Relaxed structures: Aea2 Si2CN4(100) on I-42d SiO2(110)

3 cells of Si2CN4(100) on 4 of SiO2(110), with [01-3] along [1-11]; the film is strained by +0.6% and −0.9% in the plane and +0.2% along its normal. The learned potential PET-MAD placed the film on the substrate, for up to three pairs of terminations. DFT then relaxed up to 6 Å on each side of the interface, with the rest of the substrate held and the rest of the film rigid, and the same atoms of each slab alone.

The strained slab of Aea2 Si2CN4(100) alone (21 C, 84 N and 42 Si atoms), relaxed in r2SCAN+rVV10:
147
Lattice="10.0499 0 0 -0.5495 10.0349 0 0 0 30.72" pbc="T T F"
N 9.612 1.783 6.599
N 6.079 5.128 6.599
N 2.546 8.473 6.599
C 5.467 1.567 6.944
N 6.463 2.276 6.893
C 1.934 4.912 6.944
N 2.93 5.621 6.893
C 8.451 8.257 6.944
N 9.446 8.966 6.894
Si 0.431 0.507 7.039
N 4.54 0.82 6.972
Si 6.948 3.852 7.039
N 1.007 4.165 6.972
Si 3.415 7.197 7.039
N 7.523 7.51 6.972
Si 9.86 3.095 7.587
Si 6.327 6.44 7.587
Si 2.794 9.785 7.587
N 1.909 0.696 7.863
N 8.426 4.041 7.863
N 4.893 7.386 7.863
N 0.341 2.607 9.198
N 6.858 5.952 9.198
N 3.325 9.297 9.198
Si 1.803 1.698 9.297
Si 8.32 5.043 9.297
Si 4.787 8.388 9.297
N 3.16 2.708 9.404
N 9.677 6.053 9.404
N 6.144 9.398 9.404
C 7.444 0.24 9.761
C 3.911 3.585 9.762
C 0.378 6.93 9.761
N 8.241 1.08 10.097
N 4.708 4.425 10.097
N 1.174 7.77 10.097
Si 9.203 2.447 10.434
Si 5.67 5.793 10.434
Si 2.136 9.137 10.434
N 1.754 0.549 10.591
N 8.27 3.894 10.591
N 4.737 7.239 10.591
N -0.044 2.195 11.944
N 6.473 5.54 11.944
N 2.94 8.884 11.944
Si 0.928 0.782 12.09
Si 7.445 4.127 12.09
Si 3.912 7.472 12.09
N 6.633 2.689 12.447
N 3.1 6.034 12.447
N -0.434 9.379 12.447
C 5.689 1.956 12.61
C 2.156 5.301 12.61
C 8.673 8.646 12.61
N 4.795 1.174 12.774
N 1.262 4.519 12.774
N 7.779 7.864 12.774
Si 3.578 0.076 13.159
Si 0.045 3.421 13.159
Si 6.562 6.766 13.159
N 2.12 0.971 13.316
N 8.637 4.316 13.316
N 5.104 7.661 13.316
N 0.355 2.646 14.663
N 6.872 5.991 14.663
N 3.339 9.336 14.663
Si 1.811 1.748 14.819
Si 8.328 5.093 14.819
Si 4.795 8.438 14.819
N 3.03 2.846 15.2
N 9.546 6.191 15.2
N 6.013 9.536 15.2
C 7.458 0.281 15.363
C 3.924 3.626 15.363
C 0.391 6.971 15.363
N 8.398 1.018 15.529
N 4.865 4.363 15.529
N 1.332 7.708 15.529
Si 9.213 2.455 15.888
Si 5.68 5.8 15.888
Si 2.147 9.145 15.888
N 1.725 0.522 16.035
N 8.242 3.867 16.035
N 4.708 7.212 16.035
N -0.044 2.195 17.405
N 6.473 5.54 17.405
N 2.94 8.884 17.405
Si 0.928 0.782 17.55
Si 7.445 4.127 17.55
Si 3.912 7.472 17.55
N 6.633 2.689 17.907
N 3.1 6.034 17.907
N -0.434 9.379 17.907
C 5.689 1.956 18.07
C 2.156 5.301 18.07
C 8.673 8.646 18.07
N 4.795 1.174 18.234
N 1.262 4.519 18.234
N 7.779 7.864 18.234
Si 3.578 0.076 18.62
Si 0.045 3.421 18.62
Si 6.562 6.766 18.62
N 2.12 0.971 18.777
N 8.637 4.316 18.777
N 5.104 7.661 18.777
N 0.357 2.636 20.119
N 6.874 5.981 20.119
N 3.341 9.326 20.119
Si 1.845 1.778 20.272
Si 8.362 5.123 20.272
Si 4.829 8.468 20.272
N 3.136 2.848 20.59
N 9.652 6.193 20.59
N 6.119 9.538 20.59
C 7.472 0.334 20.921
C 3.939 3.679 20.921
C 0.406 7.024 20.921
N 8.32 1.119 21.27
N 4.787 4.463 21.27
N 1.254 7.809 21.27
Si 9.256 2.522 21.41
Si 5.723 5.867 21.41
Si 2.19 9.212 21.41
N 1.761 0.592 21.519
N 8.277 3.937 21.519
N 4.744 7.282 21.519
N 0.198 2.453 22.853
N 6.715 5.798 22.853
N 3.182 9.143 22.853
Si 1.232 1.087 23.13
Si 7.749 4.432 23.13
Si 4.216 7.777 23.13
Si 3.841 0.606 23.652
C 6.039 2.211 23.731
N 6.733 3.173 23.715
Si 0.308 3.951 23.652
C 2.506 5.556 23.731
N 3.2 6.518 23.715
Si 6.824 7.295 23.652
C 9.023 8.901 23.731
N -0.333 9.863 23.715
N 5.406 1.162 23.756
N 1.873 4.507 23.756
N 8.39 7.852 23.756
N 2.532 1.413 24.116
N 9.049 4.758 24.116
N 5.516 8.103 24.116
